Relaxed crystal structures

Mn3CoPd2 (P4/mmm), relaxed in r2SCAN:
{"group": "P4/mmm", "cell": {"a": 3.006, "c": 9.269}, "sites": [["Co", "1c", 0.5, 0.5, 0], ["Mn", "2g", 0, 0, 0.1477], ["Pd", "2h", 0.5, 0.5, 0.3263], ["Mn", "1b", 0, 0, 0.5]]}

MnPdZn (P4/mmm), relaxed in r2SCAN:
{"group": "P4/mmm", "cell": {"a": 2.89, "c": 10.339}, "sites": [["Zn", "1c", 0.5, 0.5, 0], ["Mn", "2g", 0, 0, 0.1696], ["Pd", "2h", 0.5, 0.5, 0.3399], ["Zn", "1b", 0, 0, 0.5]]}

MnPdZn (P4/mmm), relaxed in r2SCAN:
{"group": "P4/mmm", "cell": {"a": 4.441, "c": 8.689}, "sites": [["Mn", "2f", 0, 0.5, 0], ["Mn", "2g", 0, 0, 0.166], ["Zn", "2h", 0.5, 0.5, 0.173], ["Pd", "4i", 0, 0.5, 0.3331], ["Zn", "1b", 0, 0, 0.5], ["Zn", "1d", 0.5, 0.5, 0.5]]}

Mn4IrPd3 (P4mm), relaxed in r2SCAN:
{"group": "P4mm", "cell": {"a": 3.892, "c": 7.667}, "sites": [["Mn", "2c", 0.5, 0, 0], ["Mn", "1a", 0, 0, 0.2519], ["Ir", "1b", 0.5, 0.5, 0.2266], ["Pd", "2c", 0.5, 0, 0.4928], ["Mn", "1a", 0, 0, 0.7368], ["Pd", "1b", 0.5, 0.5, 0.757]]}

Mn3FeIrPd3 (P4mm), relaxed in r2SCAN:
{"group": "P4mm", "cell": {"a": 3.818, "c": 7.843}, "sites": [["Mn", "2c", 0.5, 0, 0], ["Mn", "1a", 0, 0, 0.2541], ["Ir", "1b", 0.5, 0.5, 0.2344], ["Pd", "2c", 0.5, 0, 0.4985], ["Fe", "1a", 0, 0, 0.7333], ["Pd", "1b", 0.5, 0.5, 0.7606]]}

Mn2IrPd2Be (Pm), relaxed in r2SCAN:
{"group": "Pm", "cell": {"a": 4.372, "b": 2.877, "c": 12.762, "beta": 90.71}, "sites": [["Mn", "1a", 0, 0, 0], ["Mn", "1a", 0.1679, 0, 0.6532], ["Mn", "1a", 0.5378, 0, 0.8127], ["Mn", "1b", 0.0309, 0.5, 0.8331], ["Ir", "1b", 0.4953, 0.5, 0.9808], ["Ir", "1b", 0.6776, 0.5, 0.6454], ["Pd", "1a", 0.1649, 0, 0.2914], ["Pd", "1a", 0.6731, 0, 0.1625], ["Pd", "1b", 0.1661, 0.5, 0.4849], ["Pd", "1b", 0.665, 0.5, 0.355], ["Be", "1a", 0.6518, 0, 0.499], ["Be", "1b", 0.2335, 0.5, 0.1511]]}

Mn2IrPd2Cu (P-4m2), relaxed in r2SCAN:
{"group": "P-4m2", "cell": {"a": 3.807, "c": 11.524}, "sites": [["Mn", "2g", 0, 0.5, -0.0006], ["Mn", "2e", 0, 0, 0.1681], ["Ir", "2f", 0.5, 0.5, 0.1583], ["Pd", "2g", 0, 0.5, 0.3288], ["Cu", "2g", 0, 0.5, 0.6689], ["Pd", "1c", 0.5, 0.5, 0.5], ["Pd", "1d", 0, 0, 0.5]]}

Mn4OsIrPd4 (Amm2), relaxed in r2SCAN:
{"group": "Amm2", "cell": {"a": 3.901, "b": 3.893, "c": 18.824}, "sites": [["Mn", "2a", 0, 0, 0.5], ["Mn", "2b", 0.5, 0, 0.0002], ["Mn", "2a", 0, 0, 0.0974], ["Mn", "2a", 0, 0, 0.8999], ["Ir", "2b", 0.5, 0, 0.4089], ["Os", "2b", 0.5, 0, 0.5904], ["Pd", "2b", 0.5, 0, 0.195], ["Pd", "2b", 0.5, 0, 0.8028], ["Pd", "2a", 0, 0, 0.3027], ["Pd", "2a", 0, 0, 0.6948]]}

Mn4Ir2Pd5Cu (P4/mmm), relaxed in r2SCAN:
{"group": "P4/mmm", "cell": {"a": 3.849, "c": 11.492}, "sites": [["Mn", "2f", 0, 0.5, 0], ["Mn", "2g", 0, 0, 0.1666], ["Ir", "2h", 0.5, 0.5, 0.1558], ["Pd", "4i", 0, 0.5, 0.3303], ["Pd", "1b", 0, 0, 0.5], ["Cu", "1d", 0.5, 0.5, 0.5]]}

Mn2RhPd2 (Cmmm), relaxed in r2SCAN:
{"group": "Cmmm", "cell": {"a": 3.798, "b": 19.487, "c": 3.895}, "sites": [["Mn", "2b", 0.5, 0, 0], ["Mn", "2d", 0, 0, 0.5], ["Mn", "4i", 0, 0.1033, 0], ["Rh", "4j", 0, 0.4072, 0.5], ["Pd", "4j", 0, 0.1972, 0.5], ["Pd", "4i", 0, 0.3031, 0]]}
